Relaxed structures: Ag2ZnGeS4

In Ag2ZnGeS4, every Ag atom was replaced by Li, Cu or Au. Each began in the structure of Ag2ZnGeS4, and the atoms and the lattice relaxed within its symmetry.

Ag2ZnGeS4 (I-42m), relaxed in LDA (GPAW):
{"group": "I-42m", "cell": {"a": 5.264, "c": 11.646}, "sites": [["Ag", "4d", 0, 0.5, 0.25], ["Ge", "2b", 0, 0, 0.5], ["S", "8i", 0.244, 0.244, 0.6126], ["Zn", "2a", 0, 0, 0]]}

Ag2ZnGeS4 (I-42m), relaxed in r2SCAN+D3(BJ)-ATM (our DFT code):
{"group": "I-42m", "cell": {"a": 5.297, "c": 12.082}, "sites": [["Ag", "4d", 0, 0.5, 0.25], ["Ge", "2b", 0, 0, 0.5], ["S", "8i", 0.2408, 0.2408, 0.6092], ["Zn", "2a", 0, 0, 0]]}

Ag2ZnGeS4 (I-42m), relaxed in r2SCANh (our DFT code):
{"group": "I-42m", "cell": {"a": 5.318, "c": 12.127}, "sites": [["Ag", "4d", 0, 0.5, 0.25], ["Ge", "2b", 0, 0, 0.5], ["S", "8i", 0.2397, 0.2397, 0.6084], ["Zn", "2a", 0, 0, 0]]}

Ag2ZnGeS4 (I-42m), relaxed in vdW-DF-cx (SIESTA):
{"group": "I-42m", "cell": {"a": 5.352, "c": 12.093}, "sites": [["Ag", "4d", 0, 0.5, 0.25], ["Ge", "2b", 0, 0, 0.5], ["S", "8i", 0.2429, 0.2429, 0.6122], ["Zn", "2a", 0, 0, 0]]}

Li2ZnGeS4 (I-42m), relaxed in r2SCAN (our DFT code):
{"group": "I-42m", "cell": {"a": 5.273, "c": 11.333}, "sites": [["Ge", "2b", 0, 0, 0.5], ["Li", "4d", 0, 0.5, 0.25], ["S", "8i", 0.2395, 0.2395, 0.6177], ["Zn", "2a", 0, 0, 0]]}

Li2ZnGeS4 (I-42m), relaxed in LDA (GPAW):
{"group": "I-42m", "cell": {"a": 5.184, "c": 11.176}, "sites": [["Ge", "2b", 0, 0, 0.5], ["Li", "4d", 0, 0.5, 0.25], ["S", "8i", 0.2428, 0.2428, 0.619], ["Zn", "2a", 0, 0, 0]]}

Li2ZnGeS4 (I-42m), relaxed in r2SCAN+D3(BJ)-ATM (our DFT code):
{"group": "I-42m", "cell": {"a": 5.252, "c": 11.248}, "sites": [["Ge", "2b", 0, 0, 0.5], ["Li", "4d", 0, 0.5, 0.25], ["S", "8i", 0.2398, 0.2398, 0.6186], ["Zn", "2a", 0, 0, 0]]}

Li2ZnGeS4 (I-42m), relaxed in r2SCANh (our DFT code):
{"group": "I-42m", "cell": {"a": 5.269, "c": 11.315}, "sites": [["Ge", "2b", 0, 0, 0.5], ["Li", "4d", 0, 0.5, 0.25], ["S", "8i", 0.2389, 0.2389, 0.6176], ["Zn", "2a", 0, 0, 0]]}

Li2ZnGeS4 (I-42m), relaxed in vdW-DF-cx (SIESTA):
{"group": "I-42m", "cell": {"a": 5.314, "c": 11.408}, "sites": [["Ge", "2b", 0, 0, 0.5], ["Li", "4d", 0, 0.5, 0.25], ["S", "8i", 0.2413, 0.2413, 0.6199], ["Zn", "2a", 0, 0, 0]]}

Cu2ZnGeS4 (I-42m), relaxed in r2SCANh (our DFT code):
{"group": "I-42m", "cell": {"a": 5.277, "c": 10.643}, "sites": [["Cu", "4d", 0, 0.5, 0.25], ["Ge", "2b", 0, 0, 0.5], ["S", "8i", 0.241, 0.241, 0.6258], ["Zn", "2a", 0, 0, 0]]}

Cu2ZnGeS4 (I-42m), relaxed in vdW-DF-cx (SIESTA):
{"group": "I-42m", "cell": {"a": 5.321, "c": 10.685}, "sites": [["Cu", "4d", 0, 0.5, 0.25], ["Ge", "2b", 0, 0, 0.5], ["S", "8i", 0.2446, 0.2446, 0.6291], ["Zn", "2a", 0, 0, 0]]}

Au2ZnGeS4 (I-42m), unstable to distortion according to a learned potential, relaxed in LDA (GPAW):
{"group": "I-42m", "cell": {"a": 5.32, "c": 11.454}, "sites": [["Au", "4d", 0, 0.5, 0.25], ["Ge", "2b", 0, 0, 0.5], ["S", "8i", 0.2452, 0.2452, 0.6139], ["Zn", "2a", 0, 0, 0]]}

Au2ZnGeS4 (I-42m), unstable to distortion according to a learned potential, relaxed in r2SCAN+D3(BJ)-ATM (our DFT code):
{"group": "I-42m", "cell": {"a": 5.337, "c": 11.748}, "sites": [["Au", "4d", 0, 0.5, 0.25], ["Ge", "2b", 0, 0, 0.5], ["S", "8i", 0.242, 0.242, 0.612], ["Zn", "2a", 0, 0, 0]]}

Au2ZnGeS4 (I-42m), unstable to distortion according to a learned potential, relaxed in r2SCANh (our DFT code):
{"group": "I-42m", "cell": {"a": 5.357, "c": 11.751}, "sites": [["Au", "4d", 0, 0.5, 0.25], ["Ge", "2b", 0, 0, 0.5], ["S", "8i", 0.2407, 0.2407, 0.6114], ["Zn", "2a", 0, 0, 0]]}

Au2ZnGeS4 (I-42m), unstable to distortion according to a learned potential, relaxed in HSE06 (our DFT code):
{"group": "I-42m", "cell": {"a": 5.399, "c": 11.718}, "sites": [["Au", "4d", 0, 0.5, 0.25], ["Ge", "2b", 0, 0, 0.5], ["S", "8i", 0.2395, 0.2395, 0.6116], ["Zn", "2a", 0, 0, 0]]}

Au2ZnGeS4 (I-42m), unstable to distortion according to a learned potential, relaxed in vdW-DF-cx (SIESTA):
{"group": "I-42m", "cell": {"a": 5.388, "c": 11.873}, "sites": [["Au", "4d", 0, 0.5, 0.25], ["Ge", "2b", 0, 0, 0.5], ["S", "8i", 0.2445, 0.2445, 0.6141], ["Zn", "2a", 0, 0, 0]]}

Au2ZnGeS4 (I-42m), held on the lattice of Ag2ZnGeS4, relaxed in r2SCAN (our DFT code):
{"group": "I-42m", "cell": {"a": 5.321, "c": 12.115}, "sites": [["Au", "4d", 0, 0.5, 0.25], ["Ge", "2b", 0, 0, 0.5], ["S", "8i", 0.2417, 0.2417, 0.6113], ["Zn", "2a", 0, 0, 0]]}

Au2ZnGeS4 (I-42m), held on the lattice of Ag2ZnGeS4, relaxed in PBEsol (our DFT code):
{"group": "I-42m", "cell": {"a": 5.315, "c": 11.81}, "sites": [["Au", "4d", 0, 0.5, 0.25], ["Ge", "2b", 0, 0, 0.5], ["S", "8i", 0.2438, 0.2438, 0.6142], ["Zn", "2a", 0, 0, 0]]}

Au2ZnGeS4 (I-42m), held on the lattice of Ag2ZnGeS4, relaxed in LDA (GPAW):
{"group": "I-42m", "cell": {"a": 5.264, "c": 11.646}, "sites": [["Au", "4d", 0, 0.5, 0.25], ["Ge", "2b", 0, 0, 0.5], ["S", "8i", 0.2455, 0.2455, 0.6136], ["Zn", "2a", 0, 0, 0]]}

Au2ZnGeS4 (I-42m), held on the lattice of Ag2ZnGeS4, relaxed in r2SCAN+D3(BJ)-ATM (our DFT code):
{"group": "I-42m", "cell": {"a": 5.297, "c": 12.081}, "sites": [["Au", "4d", 0, 0.5, 0.25], ["Ge", "2b", 0, 0, 0.5], ["S", "8i", 0.242, 0.242, 0.6114], ["Zn", "2a", 0, 0, 0]]}

Au2ZnGeS4 (I-42m), held on the lattice of Ag2ZnGeS4, relaxed in r2SCANh (our DFT code):
{"group": "I-42m", "cell": {"a": 5.318, "c": 12.126}, "sites": [["Au", "4d", 0, 0.5, 0.25], ["Ge", "2b", 0, 0, 0.5], ["S", "8i", 0.2406, 0.2406, 0.6106], ["Zn", "2a", 0, 0, 0]]}

Au2ZnGeS4 (I-42m), held on the lattice of Ag2ZnGeS4, relaxed in HSE06 (our DFT code):
{"group": "I-42m", "cell": {"a": 5.362, "c": 12.114}, "sites": [["Au", "4d", 0, 0.5, 0.25], ["Ge", "2b", 0, 0, 0.5], ["S", "8i", 0.2394, 0.2394, 0.6108], ["Zn", "2a", 0, 0, 0]]}

Au2ZnGeS4 (I-42m), held on the lattice of Ag2ZnGeS4, relaxed in vdW-DF-cx (SIESTA):
{"group": "I-42m", "cell": {"a": 5.353, "c": 12.093}, "sites": [["Au", "4d", 0, 0.5, 0.25], ["Ge", "2b", 0, 0, 0.5], ["S", "8i", 0.2446, 0.2446, 0.6138], ["Zn", "2a", 0, 0, 0]]}
